Relaxed structures: I41/amd Sn(110) on Fm-3m Co(110)

4 cells of Sn(110) on 6 of Co(110), with [1-11] along [1-1-2]; the film is strained by +2.1% and −3.1% in the plane and +0.7% along its normal. The learned potential PET-MAD placed the film on the substrate, for up to three pairs of terminations. DFT then relaxed up to 6 Å on each side of the interface, with the rest of the substrate held and the rest of the film rigid, and the same atoms of each slab alone.

The interface (Co60Sn24), relaxed in r2SCAN+rVV10:
84
Lattice="2.4765 3.5023 0 -9.9059 7.0045 0 0 0 38.4" pbc="T T F"
Co -1.238 1.751 7.488
Co 1.238 1.751 7.488
Co -6.191 5.253 7.488
Co -3.715 5.253 7.488
Co -1.238 5.253 7.488
Co -6.191 8.756 7.488
Co 0 0 8.726
Co -4.953 3.502 8.726
Co -2.477 3.502 8.726
Co 0 3.502 8.726
Co -7.429 7.005 8.726
Co -4.953 7.005 8.726
Co -1.238 1.751 9.964
Co 1.238 1.751 9.964
Co -6.191 5.253 9.964
Co -3.715 5.253 9.964
Co -1.238 5.253 9.964
Co -6.191 8.756 9.964
Co 0 0 11.203
Co -4.953 3.502 11.203
Co -2.477 3.502 11.203
Co 0 3.502 11.203
Co -7.429 7.005 11.203
Co -4.953 7.005 11.203
Co -1.238 1.751 12.441
Co 1.238 1.751 12.441
Co -6.191 5.253 12.441
Co -3.715 5.253 12.441
Co -1.238 5.253 12.441
Co -6.191 8.756 12.441
Co -4.954 3.504 13.681
Co -2.476 3.505 13.681
Co 0 3.501 13.67
Co 2.475 3.5 13.684
Co -7.429 7.004 13.684
Co -4.953 7.006 13.676
Co -1.239 1.75 14.928
Co -6.192 5.257 14.933
Co -3.718 5.251 14.918
Co -1.238 5.265 14.913
Co -8.669 8.745 14.917
Co -6.19 8.761 14.923
Co -2.468 3.516 16.145
Co -0.001 3.502 16.11
Co -4.953 7.009 16.13
Co -2.489 7.004 16.145
Co 2.466 3.49 16.154
Co -7.421 7.01 16.157
Co -1.219 5.287 17.343
Co 1.211 1.722 17.355
Co -1.237 1.75 17.415
Co -3.741 5.236 17.364
Co -6.195 5.261 17.436
Co -6.167 8.776 17.383
Co -0.008 3.514 18.483
Co -4.956 7.01 18.527
Co -2.46 3.582 18.6
Co -2.489 6.952 18.596
Co -7.427 7.071 18.614
Co -7.451 10.415 18.617
Sn 0.874 1.794 20.119
Sn -0.936 5.232 20.109
Sn -3.98 5.312 20.181
Sn -5.899 8.687 20.239
Sn -7.044 6.759 22.551
Sn -5.169 4.31 22.692
Sn 1.028 2.502 22.911
Sn -0.701 5.073 22.945
Sn -2.749 3.97 24.651
Sn -4.543 6.554 24.68
Sn -6.364 9.13 24.668
Sn -0.741 1.325 24.84
Sn -0.219 3.728 26.798
Sn -6.41 5.479 26.798
Sn -2.076 6.355 26.798
Sn -8.267 8.106 26.798
Sn -1.454 1.983 28.97
Sn -3.311 4.61 28.97
Sn -5.168 7.237 28.97
Sn -7.026 9.864 28.97
Sn 0.716 2.411 30.951
Sn -5.476 4.162 30.951
Sn -1.142 5.038 30.951
Sn -7.333 6.789 30.951

The strained slab of I41/amd Sn(110) alone (Sn24), relaxed in r2SCAN+rVV10:
24
Lattice="2.4765 3.5023 0 -9.9059 7.0045 0 0 0 24" pbc="T T F"
Sn -1.415 1.24 6.816
Sn -3.272 3.865 6.817
Sn -5.131 6.492 6.816
Sn -6.989 9.12 6.816
Sn -7.493 6.706 8.749
Sn 0.556 2.329 8.75
Sn -5.636 4.079 8.75
Sn -1.301 4.955 8.751
Sn -0.408 0.288 10.936
Sn -2.266 2.915 10.936
Sn -4.123 5.542 10.936
Sn -5.98 8.168 10.935
Sn -0.23 3.771 13.001
Sn -6.421 5.522 13.001
Sn -2.087 6.398 13.001
Sn -8.278 8.149 13.001
Sn -1.465 2.026 15.172
Sn -3.322 4.653 15.172
Sn -5.18 7.279 15.172
Sn -7.037 9.906 15.172
Sn 0.704 2.454 17.154
Sn -5.487 4.205 17.154
Sn -1.153 5.08 17.154
Sn -7.344 6.831 17.154
